Relaxed structures from a DFT study of Al at the Σ3 (111)[1-10] symmetric tilt grain boundary in fcc Ir

They can include metastable forms and reference structures, such as a clean host or a free molecule. Learned potentials proposed many of the starting structures, and made any amorphous part.

A periodic cell (AlIr143), relaxed in r2SCAN with the first 12 atoms held:
144
Lattice="8.1564 -4.7091 0 8.1564 4.7091 0 0 0 26.646" pbc="T T T"
Ir 6.118 -3.532 0
Ir 8.836 -3.532 0
Ir 2.04 -1.177 0
Ir 4.758 -1.177 0
Ir 7.477 -1.177 0
Ir 10.196 -1.177 0
Ir 12.914 -1.177 0
Ir 3.399 1.177 0
Ir 6.117 1.177 0
Ir 8.836 1.177 0
Ir 11.555 1.177 0
Ir 7.477 3.532 0
Ir 3.4 -1.964 2.229
Ir 6.118 -1.962 2.229
Ir 8.838 -1.963 2.23
Ir 11.556 -1.963 2.23
Ir 2.041 0.392 2.23
Ir 4.762 0.39 2.232
Ir 7.477 0.392 2.229
Ir 10.197 0.394 2.232
Ir 12.916 0.392 2.229
Ir 15.633 0.391 2.232
Ir 6.119 2.747 2.229
Ir 8.838 2.746 2.229
Ir 4.759 -2.748 4.438
Ir 7.477 -2.748 4.435
Ir 10.196 -2.747 4.442
Ir 0.68 -0.393 4.435
Ir 3.4 -0.393 4.435
Ir 6.122 -0.395 4.447
Ir 8.838 -0.392 4.435
Ir 11.555 -0.392 4.435
Ir 14.271 -0.395 4.446
Ir 4.759 1.961 4.435
Ir 7.478 1.962 4.438
Ir 10.196 1.966 4.446
Ir 6.123 -3.53 6.664
Ir 8.841 -3.532 6.663
Ir 4.754 -1.177 6.664
Ir 7.474 -1.176 6.653
Ir 10.198 -1.181 6.663
Ir 12.921 -1.176 6.653
Ir 3.398 1.178 6.662
Ir 6.115 1.181 6.664
Ir 8.837 1.171 6.664
Ir 11.558 1.171 6.664
Ir 7.484 3.532 6.664
Ir 10.197 3.525 6.653
Ir 7.485 -4.315 8.892
Ir 6.12 -1.96 8.887
Ir 8.844 -1.966 8.888
Ir 11.554 -1.965 8.887
Ir 2.041 0.395 8.887
Ir 4.755 0.394 8.892
Ir 7.477 0.389 8.887
Ir 10.198 0.385 8.892
Ir 12.919 0.389 8.888
Ir 6.12 2.748 8.888
Ir 8.841 2.745 8.888
Ir 11.555 2.744 8.888
Ir 4.76 -2.749 11.093
Ir 7.5 -2.749 11.093
Al 10.199 -2.749 11.117
Ir 0.692 -0.378 11.094
Ir 3.391 -0.377 11.093
Ir 6.121 -0.394 11.095
Ir 8.849 -0.411 11.093
Ir 11.549 -0.41 11.094
Ir 14.276 -0.394 11.095
Ir 4.741 1.961 11.094
Ir 7.48 1.961 11.093
Ir 10.198 1.962 11.095
Ir 6.122 -3.535 13.32
Ir 8.837 -3.535 13.315
Ir 2.043 -1.174 13.318
Ir 4.762 -1.177 13.32
Ir 7.485 -1.182 13.317
Ir 10.199 -1.176 13.315
Ir 12.913 -1.182 13.318
Ir 3.405 1.174 13.314
Ir 6.12 1.174 13.32
Ir 8.841 1.175 13.32
Ir 11.558 1.175 13.32
Ir 7.481 3.531 13.32
Ir 4.76 -2.748 15.55
Ir 10.197 -2.748 15.529
Ir 7.479 1.961 15.55
Ir 7.478 -2.745 15.551
Ir 3.398 -0.396 15.552
Ir 6.119 -0.393 15.553
Ir 8.835 -0.395 15.551
Ir 11.56 -0.394 15.551
Ir 14.277 -0.394 15.552
Ir 4.761 1.964 15.552
Ir 10.198 1.96 15.552
Ir 8.84 4.313 15.551
Ir 7.479 -4.317 17.761
Ir 3.4 -1.963 17.758
Ir 6.12 -1.963 17.759
Ir 8.839 -1.964 17.758
Ir 11.555 -1.964 17.758
Ir 2.041 0.394 17.758
Ir 4.758 0.392 17.761
Ir 7.479 0.391 17.759
Ir 10.197 0.391 17.761
Ir 12.915 0.391 17.759
Ir 6.118 2.746 17.758
Ir 8.838 2.747 17.759
Ir 6.119 -3.533 19.982
Ir 8.838 -3.533 19.982
Ir 2.041 -1.179 19.983
Ir 4.76 -1.179 19.982
Ir 7.479 -1.179 19.983
Ir 10.197 -1.178 19.982
Ir 12.916 -1.178 19.983
Ir 3.4 1.176 19.983
Ir 6.12 1.177 19.982
Ir 8.838 1.177 19.982
Ir 11.557 1.177 19.982
Ir 7.478 3.53 19.982
Ir 4.759 -2.748 22.206
Ir 7.479 -2.747 22.207
Ir 10.197 -2.748 22.206
Ir 0.681 -0.393 22.207
Ir 3.399 -0.393 22.207
Ir 6.119 -0.393 22.205
Ir 8.838 -0.394 22.207
Ir 11.556 -0.393 22.207
Ir 14.275 -0.394 22.205
Ir 4.758 1.962 22.207
Ir 7.478 1.962 22.206
Ir 10.197 1.962 22.205
Ir 7.477 -4.317 24.416
Ir 3.398 -1.962 24.416
Ir 6.117 -1.962 24.415
Ir 8.836 -1.962 24.416
Ir 11.555 -1.962 24.416
Ir 2.039 0.393 24.416
Ir 4.758 0.393 24.415
Ir 7.477 0.392 24.415
Ir 10.196 0.393 24.416
Ir 12.914 0.393 24.415
Ir 6.117 2.747 24.416
Ir 8.836 2.747 24.415

A periodic cell (AlIr143), relaxed in r2SCAN with the first 12 atoms held:
144
Lattice="8.1564 -4.7091 0 8.1564 4.7091 0 0 0 26.646" pbc="T T T"
Ir 6.118 -3.532 0
Ir 8.836 -3.532 0
Ir 2.04 -1.177 0
Ir 4.758 -1.177 0
Ir 7.477 -1.177 0
Ir 10.196 -1.177 0
Ir 12.914 -1.177 0
Ir 3.399 1.177 0
Ir 6.117 1.177 0
Ir 8.836 1.177 0
Ir 11.555 1.177 0
Ir 7.477 3.532 0
Ir 7.478 -4.316 2.229
Ir 3.399 -1.963 2.231
Ir 6.118 -1.963 2.23
Ir 8.836 -1.964 2.229
Ir 11.555 -1.962 2.23
Ir 2.039 0.393 2.229
Ir 4.758 0.392 2.231
Ir 7.477 0.392 2.231
Ir 10.196 0.392 2.231
Ir 12.915 0.392 2.231
Ir 6.118 2.747 2.231
Ir 8.836 2.747 2.23
Ir 4.757 -2.746 4.438
Ir 7.477 -2.747 4.44
Ir 10.195 -2.747 4.439
Ir 0.679 -0.392 4.439
Ir 3.401 -0.394 4.442
Ir 6.116 -0.393 4.438
Ir 8.836 -0.39 4.441
Ir 11.555 -0.392 4.438
Ir 14.271 -0.394 4.441
Ir 4.758 1.963 4.439
Ir 7.477 1.962 4.438
Ir 10.195 1.962 4.439
Ir 6.119 -3.533 6.66
Ir 8.836 -3.532 6.668
Ir 2.038 -1.177 6.66
Ir 4.761 -1.179 6.67
Ir 7.478 -1.178 6.66
Ir 10.194 -1.178 6.66
Ir 12.912 -1.179 6.67
Ir 3.397 1.177 6.66
Ir 6.118 1.177 6.661
Ir 8.836 1.18 6.67
Ir 11.555 1.177 6.661
Ir 7.477 3.533 6.66
Ir 7.479 -4.316 8.891
Ir 6.111 -1.959 8.874
Ir 8.836 -1.965 8.891
Ir 11.563 -1.958 8.874
Ir 2.038 0.392 8.891
Ir 4.755 0.396 8.888
Ir 7.474 0.388 8.888
Ir 10.198 0.387 8.888
Ir 12.917 0.396 8.888
Ir 6.123 2.746 8.888
Ir 8.836 2.737 8.874
Ir 11.55 2.747 8.888
Ir 7.482 -2.751 11.111
Ir 4.76 -2.744 11.096
Ir 10.189 -2.75 11.11
Ir 0.678 -0.386 11.11
Ir 3.391 -0.389 11.099
Ir 6.116 -0.397 11.096
Ir 8.835 -0.401 11.098
Ir 11.555 -0.397 11.097
Ir 14.28 -0.389 11.098
Ir 4.754 1.965 11.098
Ir 7.48 1.963 11.097
Ir 10.19 1.963 11.098
Al 8.838 -3.534 13.322
Ir 2.044 -1.168 13.323
Ir 4.759 -1.179 13.322
Ir 7.488 -1.181 13.322
Ir 10.185 -1.178 13.322
Ir 12.914 -1.178 13.322
Ir 3.392 1.167 13.323
Ir 6.119 1.176 13.322
Ir 8.836 1.177 13.322
Ir 11.556 1.175 13.322
Ir 14.282 1.167 13.322
Ir 7.471 3.539 13.322
Ir 7.482 -2.751 15.535
Ir 10.19 -2.75 15.535
Ir 4.761 -2.745 15.548
Ir 0.679 -0.387 15.535
Ir 3.392 -0.39 15.546
Ir 6.116 -0.397 15.548
Ir 8.836 -0.401 15.546
Ir 11.556 -0.397 15.548
Ir 14.281 -0.39 15.546
Ir 4.755 1.964 15.547
Ir 7.48 1.963 15.548
Ir 10.191 1.962 15.547
Ir 7.478 -4.316 17.754
Ir 6.11 -1.959 17.772
Ir 8.836 -1.964 17.754
Ir 11.562 -1.959 17.771
Ir 2.036 0.393 17.754
Ir 4.755 0.396 17.757
Ir 7.474 0.388 17.757
Ir 10.197 0.387 17.757
Ir 12.916 0.396 17.757
Ir 6.122 2.747 17.757
Ir 8.836 2.738 17.771
Ir 11.549 2.747 17.757
Ir 6.118 -3.533 19.985
Ir 8.836 -3.532 19.977
Ir 2.039 -1.176 19.985
Ir 4.76 -1.179 19.975
Ir 7.478 -1.179 19.985
Ir 10.194 -1.178 19.985
Ir 12.911 -1.18 19.976
Ir 3.397 1.176 19.985
Ir 6.117 1.177 19.985
Ir 8.836 1.18 19.976
Ir 11.555 1.176 19.985
Ir 7.476 3.533 19.985
Ir 4.758 -2.747 22.207
Ir 7.478 -2.748 22.206
Ir 10.195 -2.748 22.206
Ir 0.68 -0.392 22.206
Ir 3.4 -0.394 22.203
Ir 6.117 -0.393 22.207
Ir 8.837 -0.39 22.204
Ir 11.556 -0.393 22.207
Ir 14.272 -0.395 22.204
Ir 4.758 1.962 22.207
Ir 7.477 1.961 22.207
Ir 10.195 1.961 22.207
Ir 7.477 -4.316 24.417
Ir 3.398 -1.962 24.415
Ir 6.117 -1.962 24.415
Ir 8.835 -1.963 24.417
Ir 11.554 -1.962 24.416
Ir 2.038 0.393 24.417
Ir 4.757 0.393 24.415
Ir 7.476 0.393 24.415
Ir 10.195 0.392 24.415
Ir 12.914 0.393 24.415
Ir 6.117 2.747 24.415
Ir 8.835 2.747 24.416

A periodic cell (Ir144), relaxed in r2SCAN with the first 12 atoms held:
144
Lattice="8.1564 -4.7091 0 8.1564 4.7091 0 0 0 26.646" pbc="T T T"
Ir 6.118 -3.532 0
Ir 8.836 -3.532 0
Ir 2.04 -1.177 0
Ir 4.758 -1.177 0
Ir 7.477 -1.177 0
Ir 10.196 -1.177 0
Ir 12.914 -1.177 0
Ir 3.399 1.177 0
Ir 6.117 1.177 0
Ir 8.836 1.177 0
Ir 11.555 1.177 0
Ir 7.477 3.532 0
Ir 7.476 -4.317 2.23
Ir 3.398 -1.962 2.229
Ir 6.117 -1.962 2.229
Ir 8.835 -1.962 2.229
Ir 11.554 -1.962 2.229
Ir 2.038 0.392 2.23
Ir 4.757 0.392 2.23
Ir 7.476 0.392 2.23
Ir 10.195 0.392 2.23
Ir 12.914 0.392 2.23
Ir 6.117 2.747 2.229
Ir 8.835 2.747 2.229
Ir 4.755 -2.746 4.438
Ir 7.474 -2.746 4.438
Ir 10.192 -2.746 4.438
Ir 0.677 -0.392 4.438
Ir 3.396 -0.392 4.438
Ir 6.114 -0.392 4.438
Ir 8.833 -0.391 4.438
Ir 11.552 -0.392 4.438
Ir 14.27 -0.392 4.438
Ir 4.755 1.963 4.438
Ir 7.474 1.963 4.438
Ir 10.192 1.963 4.438
Ir 8.832 -3.531 6.661
Ir 4.754 -1.176 6.662
Ir 7.473 -1.176 6.661
Ir 10.191 -1.176 6.661
Ir 12.91 -1.176 6.662
Ir 3.394 1.178 6.661
Ir 6.113 1.178 6.661
Ir 8.832 1.178 6.662
Ir 11.551 1.178 6.661
Ir 14.27 1.178 6.661
Ir 7.473 3.533 6.661
Ir 10.191 3.533 6.661
Ir 6.112 -1.961 8.884
Ir 8.832 -1.961 8.885
Ir 11.551 -1.961 8.884
Ir 2.034 0.393 8.884
Ir 4.753 0.393 8.885
Ir 7.472 0.393 8.885
Ir 10.191 0.393 8.885
Ir 12.91 0.393 8.885
Ir 15.629 0.393 8.885
Ir 6.113 2.748 8.885
Ir 8.832 2.747 8.884
Ir 11.55 2.748 8.885
Ir 7.471 -2.746 11.093
Ir 10.189 -2.746 11.093
Ir 3.392 -0.391 11.093
Ir 6.111 -0.391 11.093
Ir 8.83 -0.391 11.093
Ir 11.549 -0.391 11.093
Ir 14.268 -0.391 11.093
Ir 4.752 1.964 11.093
Ir 7.471 1.964 11.093
Ir 10.189 1.964 11.093
Ir 12.909 1.964 11.093
Ir 8.83 4.318 11.093
Ir 8.831 -3.531 13.322
Ir 4.753 -1.177 13.322
Ir 7.472 -1.177 13.322
Ir 10.19 -1.176 13.322
Ir 12.909 -1.177 13.322
Ir 3.394 1.177 13.322
Ir 6.113 1.178 13.322
Ir 8.831 1.178 13.322
Ir 11.55 1.178 13.322
Ir 14.269 1.177 13.322
Ir 7.471 3.532 13.322
Ir 10.191 3.533 13.322
Ir 7.472 -2.747 15.552
Ir 10.19 -2.747 15.551
Ir 3.394 -0.392 15.552
Ir 6.112 -0.392 15.552
Ir 8.831 -0.392 15.552
Ir 11.55 -0.392 15.552
Ir 14.269 -0.392 15.552
Ir 4.753 1.963 15.552
Ir 7.472 1.963 15.552
Ir 10.191 1.963 15.552
Ir 12.91 1.963 15.552
Ir 8.831 4.318 15.551
Ir 6.112 -1.961 17.761
Ir 8.831 -1.961 17.761
Ir 11.55 -1.961 17.761
Ir 2.034 0.394 17.761
Ir 4.753 0.394 17.761
Ir 7.471 0.393 17.761
Ir 10.191 0.393 17.761
Ir 12.909 0.394 17.761
Ir 15.628 0.393 17.761
Ir 6.112 2.748 17.761
Ir 8.831 2.748 17.761
Ir 11.55 2.748 17.761
Ir 8.832 -3.531 19.984
Ir 4.754 -1.177 19.984
Ir 7.473 -1.177 19.984
Ir 10.191 -1.177 19.984
Ir 12.91 -1.177 19.984
Ir 3.394 1.178 19.984
Ir 6.113 1.178 19.984
Ir 8.832 1.178 19.984
Ir 11.551 1.178 19.984
Ir 14.27 1.178 19.984
Ir 7.473 3.533 19.984
Ir 10.191 3.533 19.984
Ir 7.474 -2.747 22.207
Ir 10.193 -2.747 22.207
Ir 3.396 -0.392 22.207
Ir 6.115 -0.392 22.207
Ir 8.834 -0.392 22.207
Ir 11.553 -0.392 22.207
Ir 14.271 -0.392 22.207
Ir 4.755 1.963 22.207
Ir 7.474 1.962 22.207
Ir 10.193 1.962 22.207
Ir 12.912 1.963 22.207
Ir 8.834 4.317 22.207
Ir 7.475 -4.316 24.416
Ir 3.397 -1.962 24.416
Ir 6.115 -1.962 24.416
Ir 8.834 -1.962 24.416
Ir 11.553 -1.962 24.416
Ir 2.037 0.393 24.416
Ir 4.756 0.393 24.416
Ir 7.475 0.393 24.416
Ir 10.194 0.393 24.416
Ir 12.913 0.393 24.416
Ir 6.115 2.748 24.416
Ir 8.834 2.748 24.416

A slab (AlIr143), relaxed in r2SCAN with the first 12 atoms held:
144
Lattice="8.1564 -4.7091 0 8.1564 4.7091 0 0 0 37.32" pbc="T T F"
Ir 6.118 -3.532 19.77
Ir 8.836 -3.532 19.77
Ir 2.04 -1.178 19.77
Ir 4.759 -1.178 19.77
Ir 7.477 -1.178 19.77
Ir 10.196 -1.178 19.77
Ir 12.915 -1.178 19.77
Ir 3.399 1.177 19.77
Ir 6.118 1.177 19.77
Ir 8.837 1.177 19.77
Ir 11.556 1.177 19.77
Ir 7.477 3.531 19.77
Al 8.835 -3.531 6.4
Ir 2.051 -1.178 6.505
Ir 4.767 -1.182 6.502
Ir 7.484 -1.168 6.505
Ir 10.191 -1.167 6.504
Ir 12.908 -1.182 6.501
Ir 3.405 1.167 6.505
Ir 6.117 1.177 6.499
Ir 8.838 1.186 6.501
Ir 11.555 1.178 6.499
Ir 14.269 1.167 6.505
Ir 7.465 3.531 6.504
Ir 7.49 -2.754 8.667
Ir 10.183 -2.755 8.666
Ir 4.762 -2.74 8.68
Ir 0.681 -0.377 8.666
Ir 3.394 -0.39 8.663
Ir 6.114 -0.399 8.68
Ir 8.837 -0.399 8.664
Ir 11.562 -0.399 8.68
Ir 14.28 -0.39 8.664
Ir 4.756 1.97 8.679
Ir 7.486 1.96 8.68
Ir 10.188 1.96 8.679
Ir 7.477 -4.317 10.876
Ir 6.112 -1.959 10.897
Ir 8.837 -1.962 10.876
Ir 11.564 -1.958 10.897
Ir 2.041 0.391 10.877
Ir 4.756 0.399 10.879
Ir 7.473 0.386 10.879
Ir 10.202 0.386 10.879
Ir 12.918 0.399 10.879
Ir 6.126 2.745 10.879
Ir 8.838 2.737 10.897
Ir 11.548 2.745 10.879
Ir 8.838 -3.533 13.102
Ir 2.042 -1.177 13.11
Ir 4.763 -1.18 13.102
Ir 7.48 -1.178 13.111
Ir 10.196 -1.178 13.111
Ir 12.913 -1.181 13.101
Ir 3.4 1.175 13.11
Ir 6.12 1.176 13.114
Ir 8.838 1.18 13.101
Ir 11.557 1.176 13.114
Ir 14.276 1.175 13.111
Ir 7.478 3.532 13.111
Ir 4.758 -2.747 15.333
Ir 7.479 -2.748 15.333
Ir 10.194 -2.748 15.333
Ir 0.68 -0.391 15.333
Ir 3.401 -0.394 15.329
Ir 6.117 -0.393 15.333
Ir 8.836 -0.39 15.33
Ir 11.556 -0.393 15.333
Ir 14.272 -0.394 15.33
Ir 4.758 1.962 15.333
Ir 7.478 1.962 15.333
Ir 10.195 1.962 15.333
Ir 7.477 -4.317 17.544
Ir 3.399 -1.962 17.541
Ir 6.118 -1.963 17.541
Ir 8.836 -1.963 17.544
Ir 11.555 -1.963 17.541
Ir 2.039 0.392 17.544
Ir 4.758 0.392 17.541
Ir 7.477 0.392 17.541
Ir 10.196 0.392 17.541
Ir 12.915 0.392 17.541
Ir 6.118 2.747 17.541
Ir 8.837 2.747 17.541
Ir 7.475 -4.316 22.001
Ir 3.396 -1.961 22.001
Ir 6.115 -1.961 22.001
Ir 8.834 -1.961 22.001
Ir 11.553 -1.961 22.001
Ir 2.037 0.394 22.001
Ir 4.756 0.394 22.001
Ir 7.474 0.393 22.001
Ir 10.194 0.393 22.001
Ir 12.912 0.394 22.001
Ir 6.115 2.748 22.001
Ir 8.834 2.748 22.001
Ir 4.756 -2.746 24.21
Ir 7.475 -2.746 24.21
Ir 10.194 -2.746 24.21
Ir 0.678 -0.391 24.21
Ir 3.397 -0.392 24.21
Ir 6.115 -0.392 24.21
Ir 8.834 -0.392 24.21
Ir 11.553 -0.392 24.21
Ir 14.272 -0.392 24.21
Ir 4.756 1.963 24.21
Ir 7.475 1.963 24.21
Ir 10.194 1.963 24.21
Ir 6.117 -3.532 26.441
Ir 8.836 -3.532 26.441
Ir 2.039 -1.177 26.441
Ir 4.758 -1.177 26.441
Ir 7.476 -1.177 26.441
Ir 10.195 -1.177 26.441
Ir 12.914 -1.177 26.441
Ir 3.398 1.177 26.441
Ir 6.117 1.177 26.441
Ir 8.836 1.177 26.441
Ir 11.555 1.177 26.441
Ir 7.476 3.532 26.441
Ir 7.475 -4.316 28.648
Ir 3.397 -1.961 28.648
Ir 6.116 -1.962 28.647
Ir 8.835 -1.961 28.648
Ir 11.553 -1.961 28.647
Ir 2.038 0.393 28.647
Ir 4.756 0.393 28.648
Ir 7.475 0.393 28.648
Ir 10.194 0.393 28.648
Ir 12.913 0.393 28.648
Ir 6.116 2.748 28.648
Ir 8.835 2.748 28.647
Ir 4.757 -2.746 30.818
Ir 7.475 -2.747 30.818
Ir 10.194 -2.747 30.818
Ir 0.678 -0.392 30.818
Ir 3.397 -0.392 30.818
Ir 6.116 -0.392 30.818
Ir 8.835 -0.392 30.818
Ir 11.554 -0.392 30.818
Ir 14.272 -0.392 30.818
Ir 4.757 1.963 30.818
Ir 7.476 1.963 30.818
Ir 10.194 1.963 30.818

A slab (AlIr143), relaxed in r2SCAN with the first 12 atoms held:
144
Lattice="8.1564 -4.7091 0 8.1564 4.7091 0 0 0 37.32" pbc="T T F"
Ir 6.118 -3.532 19.77
Ir 8.836 -3.532 19.77
Ir 2.04 -1.178 19.77
Ir 4.759 -1.178 19.77
Ir 7.477 -1.178 19.77
Ir 10.196 -1.178 19.77
Ir 12.915 -1.178 19.77
Ir 3.399 1.177 19.77
Ir 6.118 1.177 19.77
Ir 8.837 1.177 19.77
Ir 11.556 1.177 19.77
Ir 7.477 3.531 19.77
Ir 6.117 -3.532 6.502
Ir 8.835 -3.532 6.503
Ir 2.038 -1.177 6.503
Ir 4.757 -1.177 6.503
Ir 7.476 -1.177 6.502
Ir 10.195 -1.177 6.503
Ir 12.914 -1.177 6.503
Ir 3.398 1.177 6.503
Ir 6.117 1.177 6.502
Ir 8.836 1.177 6.503
Ir 11.554 1.177 6.502
Ir 7.476 3.532 6.503
Ir 4.757 -2.747 8.673
Ir 7.476 -2.747 8.673
Ir 10.195 -2.747 8.673
Ir 0.679 -0.392 8.673
Ir 3.398 -0.392 8.673
Ir 6.117 -0.392 8.673
Ir 8.835 -0.392 8.673
Ir 11.554 -0.392 8.673
Ir 14.273 -0.392 8.673
Ir 4.757 1.962 8.673
Ir 7.476 1.962 8.673
Ir 10.195 1.962 8.673
Ir 7.477 -4.317 10.88
Ir 3.398 -1.962 10.88
Ir 6.117 -1.962 10.88
Ir 8.836 -1.962 10.88
Ir 11.555 -1.962 10.88
Ir 2.039 0.392 10.88
Ir 4.758 0.392 10.88
Ir 7.477 0.392 10.88
Ir 10.195 0.392 10.88
Ir 12.914 0.392 10.88
Ir 6.117 2.747 10.88
Ir 8.836 2.747 10.88
Ir 6.118 -3.532 13.108
Ir 8.837 -3.532 13.108
Ir 2.04 -1.178 13.108
Ir 4.758 -1.178 13.108
Ir 7.477 -1.178 13.108
Ir 10.196 -1.178 13.109
Ir 12.915 -1.178 13.109
Ir 3.399 1.177 13.108
Ir 6.118 1.177 13.108
Ir 8.837 1.177 13.109
Ir 11.555 1.177 13.108
Ir 7.477 3.531 13.108
Ir 4.757 -2.747 15.332
Ir 7.476 -2.747 15.331
Ir 10.195 -2.747 15.332
Ir 0.679 -0.392 15.332
Ir 3.398 -0.392 15.332
Ir 6.117 -0.392 15.332
Ir 8.836 -0.392 15.332
Ir 11.555 -0.392 15.332
Ir 14.273 -0.392 15.332
Ir 4.758 1.962 15.331
Ir 7.476 1.962 15.332
Ir 10.195 1.962 15.331
Ir 7.476 -4.316 17.541
Ir 3.398 -1.963 17.541
Ir 6.117 -1.962 17.543
Ir 8.835 -1.962 17.541
Ir 11.555 -1.962 17.541
Ir 2.039 0.392 17.541
Ir 4.758 0.393 17.541
Ir 7.477 0.393 17.543
Ir 10.195 0.392 17.543
Ir 12.914 0.392 17.543
Ir 6.117 2.747 17.543
Ir 8.836 2.746 17.541
Ir 3.398 -1.96 21.996
Ir 6.119 -1.963 22.008
Ir 8.836 -1.96 21.996
Ir 11.552 -1.96 21.996
Ir 2.038 0.393 22.005
Ir 4.756 0.392 21.996
Ir 7.475 0.393 22.001
Ir 10.194 0.398 22.008
Ir 12.913 0.393 22.001
Ir 15.631 0.392 21.996
Ir 6.112 2.746 22.008
Ir 8.833 2.749 21.996
Ir 7.473 -2.745 24.202
Ir 10.194 -2.749 24.211
Ir 0.68 -0.39 24.211
Ir 3.395 -0.391 24.212
Ir 6.114 -0.389 24.211
Ir 8.834 -0.395 24.211
Ir 11.554 -0.395 24.211
Ir 14.275 -0.389 24.211
Ir 4.76 1.964 24.202
Ir 7.479 1.964 24.211
Ir 10.195 1.959 24.202
Ir 12.91 1.964 24.211
Ir 6.116 -3.531 26.444
Ir 8.84 -3.534 26.441
Ir 2.038 -1.175 26.441
Ir 4.75 -1.173 26.444
Ir 7.476 -1.176 26.444
Ir 10.196 -1.188 26.444
Ir 12.915 -1.177 26.444
Ir 3.397 1.177 26.441
Ir 6.119 1.178 26.444
Ir 8.836 1.176 26.444
Ir 11.556 1.175 26.444
Ir 7.486 3.537 26.444
Ir 7.498 -4.316 28.648
Ir 6.115 -1.96 28.642
Ir 8.847 -1.981 28.648
Ir 11.544 -1.981 28.649
Ir 3.385 -1.942 28.647
Ir 4.734 0.394 28.647
Ir 7.477 0.393 28.641
Ir 10.194 0.39 28.641
Ir 12.914 0.392 28.641
Ir 6.119 2.749 28.641
Ir 8.847 2.766 28.649
Al 2.039 0.393 28.676
Ir 7.484 -2.751 30.808
Ir 10.194 -2.771 30.806
Ir 0.7 -0.38 30.806
Ir 3.378 -0.381 30.807
Ir 6.12 -0.389 30.803
Ir 8.83 -0.39 30.805
Ir 11.558 -0.389 30.804
Ir 14.269 -0.388 30.805
Ir 4.75 1.957 30.807
Ir 7.475 1.958 30.804
Ir 10.196 1.972 30.807
Ir 12.913 1.958 30.803

A slab (Ir144), relaxed in r2SCAN with the first 12 atoms held:
144
Lattice="8.1564 -4.7091 0 8.1564 4.7091 0 0 0 37.32" pbc="T T F"
Ir 6.118 -3.532 19.77
Ir 8.836 -3.532 19.77
Ir 2.04 -1.178 19.77
Ir 4.759 -1.178 19.77
Ir 7.477 -1.178 19.77
Ir 10.196 -1.178 19.77
Ir 12.915 -1.178 19.77
Ir 3.399 1.177 19.77
Ir 6.118 1.177 19.77
Ir 8.837 1.177 19.77
Ir 11.556 1.177 19.77
Ir 7.477 3.531 19.77
Ir 6.117 -3.532 6.505
Ir 8.836 -3.532 6.505
Ir 2.039 -1.177 6.505
Ir 4.758 -1.177 6.505
Ir 7.477 -1.177 6.505
Ir 10.195 -1.177 6.505
Ir 12.914 -1.177 6.505
Ir 3.398 1.177 6.505
Ir 6.117 1.177 6.505
Ir 8.836 1.178 6.505
Ir 11.555 1.177 6.505
Ir 7.477 3.532 6.505
Ir 4.758 -2.747 8.676
Ir 7.476 -2.747 8.676
Ir 10.195 -2.747 8.676
Ir 0.679 -0.392 8.676
Ir 3.398 -0.392 8.676
Ir 6.117 -0.392 8.676
Ir 8.836 -0.392 8.676
Ir 11.555 -0.392 8.676
Ir 14.273 -0.392 8.676
Ir 4.758 1.962 8.676
Ir 7.476 1.962 8.676
Ir 10.195 1.962 8.676
Ir 7.477 -4.317 10.882
Ir 3.399 -1.962 10.882
Ir 6.118 -1.962 10.882
Ir 8.836 -1.962 10.882
Ir 11.555 -1.962 10.882
Ir 2.039 0.392 10.882
Ir 4.758 0.392 10.882
Ir 7.477 0.392 10.882
Ir 10.196 0.392 10.882
Ir 12.915 0.392 10.882
Ir 6.118 2.747 10.882
Ir 8.836 2.747 10.882
Ir 6.118 -3.532 13.11
Ir 8.837 -3.532 13.11
Ir 2.04 -1.178 13.11
Ir 4.759 -1.178 13.11
Ir 7.477 -1.178 13.11
Ir 10.196 -1.178 13.11
Ir 12.915 -1.178 13.11
Ir 3.399 1.177 13.11
Ir 6.118 1.177 13.11
Ir 8.837 1.177 13.11
Ir 11.556 1.177 13.11
Ir 7.478 3.531 13.11
Ir 4.758 -2.747 15.333
Ir 7.476 -2.747 15.333
Ir 10.195 -2.747 15.333
Ir 0.679 -0.392 15.333
Ir 3.398 -0.392 15.333
Ir 6.117 -0.392 15.333
Ir 8.836 -0.392 15.333
Ir 11.555 -0.392 15.333
Ir 14.273 -0.392 15.333
Ir 4.758 1.962 15.333
Ir 7.476 1.962 15.333
Ir 10.195 1.962 15.333
Ir 7.477 -4.317 17.543
Ir 3.398 -1.962 17.542
Ir 6.117 -1.962 17.542
Ir 8.836 -1.962 17.542
Ir 11.555 -1.962 17.542
Ir 2.039 0.392 17.543
Ir 4.758 0.392 17.543
Ir 7.477 0.392 17.543
Ir 10.195 0.392 17.543
Ir 12.914 0.392 17.543
Ir 6.117 2.747 17.542
Ir 8.836 2.747 17.542
Ir 7.474 -4.315 22
Ir 3.396 -1.961 22
Ir 6.115 -1.961 22
Ir 8.834 -1.961 22
Ir 11.552 -1.961 22
Ir 2.037 0.394 22
Ir 4.755 0.394 22
Ir 7.474 0.394 22
Ir 10.193 0.394 22
Ir 12.912 0.394 22.001
Ir 6.115 2.748 22
Ir 8.834 2.748 22
Ir 4.756 -2.746 24.209
Ir 7.474 -2.746 24.209
Ir 10.193 -2.746 24.209
Ir 0.677 -0.391 24.209
Ir 3.396 -0.391 24.209
Ir 6.115 -0.391 24.209
Ir 8.834 -0.391 24.209
Ir 11.552 -0.391 24.209
Ir 14.271 -0.391 24.209
Ir 4.755 1.963 24.209
Ir 7.474 1.964 24.209
Ir 10.193 1.964 24.209
Ir 6.116 -3.531 26.44
Ir 8.835 -3.531 26.439
Ir 2.038 -1.177 26.439
Ir 4.758 -1.177 26.44
Ir 7.476 -1.177 26.44
Ir 10.195 -1.176 26.44
Ir 12.914 -1.177 26.439
Ir 3.398 1.178 26.439
Ir 6.117 1.178 26.439
Ir 8.835 1.178 26.439
Ir 11.554 1.178 26.439
Ir 7.476 3.532 26.44
Ir 7.474 -4.316 28.646
Ir 3.397 -1.961 28.646
Ir 6.115 -1.961 28.646
Ir 8.834 -1.96 28.646
Ir 11.553 -1.96 28.646
Ir 2.037 0.394 28.646
Ir 4.756 0.394 28.646
Ir 7.474 0.394 28.645
Ir 10.193 0.394 28.646
Ir 12.912 0.394 28.645
Ir 6.115 2.748 28.646
Ir 8.834 2.748 28.646
Ir 4.757 -2.746 30.816
Ir 7.474 -2.745 30.816
Ir 10.193 -2.747 30.817
Ir 0.678 -0.391 30.817
Ir 3.396 -0.391 30.817
Ir 6.116 -0.392 30.816
Ir 8.834 -0.39 30.816
Ir 11.553 -0.39 30.816
Ir 14.271 -0.392 30.816
Ir 4.757 1.964 30.816
Ir 7.473 1.963 30.816
Ir 10.194 1.962 30.817
